Relaxed structures from a DFT study of the gas-phase protolysis Pt(CH3)2(cod) + HCl → Pt(CH3)(cod)Cl + CH4; cod: 1,5-cyclooctadiene

They can include metastable forms and fragments. Learned potentials proposed many of the starting structures.

The reactants' complex (10 C, 1 Cl, 19 H and 1 Pt atoms, singlet), relaxed in ωB97X-D3(BJ):
31
pbc="F F F"
Pt -0.074 0.255 -0.902
C 1.28 0.592 -2.414
H 2.323 0.578 -2.055
H 1.113 1.538 -2.951
H 1.165 -0.224 -3.151
C -1.458 1.184 -2.104
H -1.41 0.784 -3.13
H -2.49 1.057 -1.734
H -1.254 2.266 -2.171
C -1.59 -0.715 0.438
H -2.447 -0.84 -0.232
C -1.338 0.56 0.913
H -2.025 1.357 0.61
C -0.411 0.91 2.057
H -0.94 0.766 3.017
H -0.193 1.985 1.984
C 0.919 0.13 2.067
H 0.816 -0.809 2.631
H 1.666 0.727 2.61
C 1.471 -0.176 0.683
H 2.328 0.427 0.367
C 1.219 -1.332 -0.035
H 1.91 -1.575 -0.849
C 0.286 -2.454 0.369
H 0.819 -3.168 1.024
H 0.033 -3.01 -0.547
C -1.018 -1.987 1.045
H -0.867 -1.842 2.124
H -1.767 -2.787 0.952
Cl 1.207 3.464 -0.077
H 0.727 2.337 -0.539
